Relaxed point defects in Ca3Fe2Si3O12 (Ia-3d)

Each is one defect in a periodic cell, named by the atoms that it adds and removes. Nearby atoms may have rearranged, and its site needn't be the most stable one. Unless it was free, the lattice is the bulk crystal's, which may come from another functional.

One O vacancy (Ca24Fe16O95Si24, net moment 2 μB), relaxed in r2SCAN+U:
159
Lattice="0 0 -12.0708 0 12.0708 0 12.0708 12.0708 -12.0708" pbc="T T T"
Ca 12.066 15.111 -22.646
O 11.54 12.702 -22.289
O 10.937 20.547 -21.65
Si 10.509 12.064 -21.173
Ca 10.556 18.117 -21.144
O 10.934 15.689 -20.66
O 9.502 13.21 -20.556
O 8.577 19.245 -20.545
O 11.524 23.498 -20.089
Si 12.067 15.1 -19.619
Ca 12.044 21.163 -19.633
O 8.461 15.559 -19.253
O 9.62 21.592 -19.262
O 7.903 11.588 -18.727
O 10.187 17.624 -18.708
O 6.59 7.897 -18.6
O 11.485 13.995 -18.561
Fe 12.059 24.098 -18.202
Si 9.027 10.549 -18.116
Ca 9.08 13.563 -18.132
Si 9.044 16.597 -18.122
Ca 9.034 19.607 -18.133
O 11.463 19.984 -17.659
O 6.63 13.942 -17.627
O 10.139 11.568 -17.488
O 7.905 17.623 -17.531
O 8.419 9.5 -16.995
O 9.633 15.57 -16.978
Ca 5.986 9.026 -16.601
Si 6.03 15.072 -16.599
Ca 12.015 15.241 -16.639
Si 12.052 21.11 -16.602
O 5.551 6.575 -16.233
O 6.536 11.472 -16.242
O 11.603 17.528 -16.242
O 8.575 13.21 -15.685
O 9.518 19.228 -15.694
O 4.885 14.481 -15.561
O 7.166 15.662 -15.567
O 10.881 21.693 -15.591
Ca 10.512 12.02 -15.175
Ca 4.587 12.083 -15.16
Si 4.534 5.98 -15.081
Fe 9.014 9.038 -15.125
Si 7.548 12.069 -15.096
Fe 3.01 15.044 -15.055
Fe 9.045 15.074 -15.109
Ca 7.541 18.088 -15.109
Si 10.557 18.099 -15.108
O 10.975 14.435 -14.693
O 7.164 8.451 -14.615
O 4.914 9.684 -14.566
O 3.525 7.092 -14.453
O 8.58 10.929 -14.512
O 9.539 16.947 -14.524
O 2.619 13.006 -14.233
O 6.525 12.661 -13.956
O 5.587 17.469 -13.954
O 11.58 18.689 -13.965
Si 6.046 9.069 -13.572
Ca 6.041 15.087 -13.572
Si 12.068 15.05 -13.611
Ca 11.946 21.08 -13.618
O 2.327 10.21 -13.372
O 8.47 14.627 -13.224
O 3.598 15.572 -13.202
O 9.628 20.65 -13.223
O 1.865 5.563 -12.677
O 10.166 12.561 -12.681
O 7.921 18.575 -12.678
O 11.471 16.211 -12.603
O 0.57 1.879 -12.541
O 5.46 7.92 -12.54
O 6.654 10.195 -12.53
O 4.229 11.692 -12.507
Si 3.007 4.546 -12.074
Ca 3.048 7.532 -12.149
Ca 9.033 10.566 -12.085
Si 9.047 13.601 -12.076
Ca 9.056 16.605 -12.086
Fe 6.046 18.11 -12.082
Fe 12.068 18.101 -12.1
Si 9.048 19.614 -12.084
Si 3.031 10.746 -11.962
Fe 6.073 12.094 -12.046
Fe 12.005 12.124 -12.045
Ca 3.075 13.657 -11.977
O 0.625 7.959 -11.666
O 5.465 13.978 -11.576
O 6.632 16.243 -11.585
O 11.499 22.288 -11.626
O 4.149 5.581 -11.505
O 7.918 12.575 -11.472
O 10.2 18.589 -11.504
O 1.871 11.737 -11.376
O 3.515 9.511 -11.044
O 2.42 3.535 -10.918
O 8.455 8.566 -10.946
O 9.639 14.636 -10.947
Si 0.015 9.069 -10.598
Ca 6.044 9.051 -10.566
Si 6.041 15.114 -10.545
O 0.461 5.463 -10.223
O 6.51 6.629 -10.197
O 5.558 11.472 -10.161
O 2.536 7.171 -9.686
O 9.47 10.937 -9.705
O 8.582 16.976 -9.658
O 1.141 9.649 -9.556
O 3.503 13.237 -9.601
O 7.171 14.515 -9.515
O 4.891 15.696 -9.519
Si 1.501 6.043 -9.083
Ca 4.522 6.029 -9.068
Fe 2.988 9.042 -9.06
Fe 9.046 9.056 -9.071
Fe 9.051 15.097 -9.059
Si 7.544 18.106 -9.063
Fe 3.008 3.032 -9.018
Ca 1.472 12.1 -9.008
Si 4.518 12.074 -9.036
Ca 7.522 12.071 -9.04
O 1.129 2.431 -8.585
O 4.876 8.472 -8.602
O 7.163 9.624 -8.587
O 2.52 4.905 -8.479
O 3.473 10.925 -8.495
O 0.464 6.639 -7.952
O 5.546 12.674 -7.903
O 6.518 17.505 -7.929
Si 6.016 9.047 -7.557
Ca 6.031 15.083 -7.535
O 2.397 8.548 -7.221
O 3.579 14.624 -7.118
O 4.141 6.445 -6.693
O 1.896 12.535 -6.612
O 0.607 4.183 -6.539
O 5.443 10.193 -6.53
Fe 6.019 6.021 -6.051
Fe 0.006 6.069 -6.077
Si 3.028 7.509 -6.102
Ca 3.01 4.504 -6.003
Ca 2.985 10.534 -6.001
Fe 6.039 12.058 -6.049
Si 3.01 13.548 -6.002
O 5.436 16.209 -5.556
O 1.882 6.5 -5.475
O 0.573 10.188 -5.528
O 4.179 12.537 -5.439
O 3.675 8.512 -5.014
O 2.362 2.437 -4.818
O 2.532 10.969 -3.706
O 3.489 4.841 -3.606
O 1.083 8.446 -3.478
Fe 3.063 9 -3.102
Ca 1.526 6.074 -3.039
O 1.153 3.56 -2.557
Si 1.893 11.554 -2.36
O 0.327 11.553 -1.986
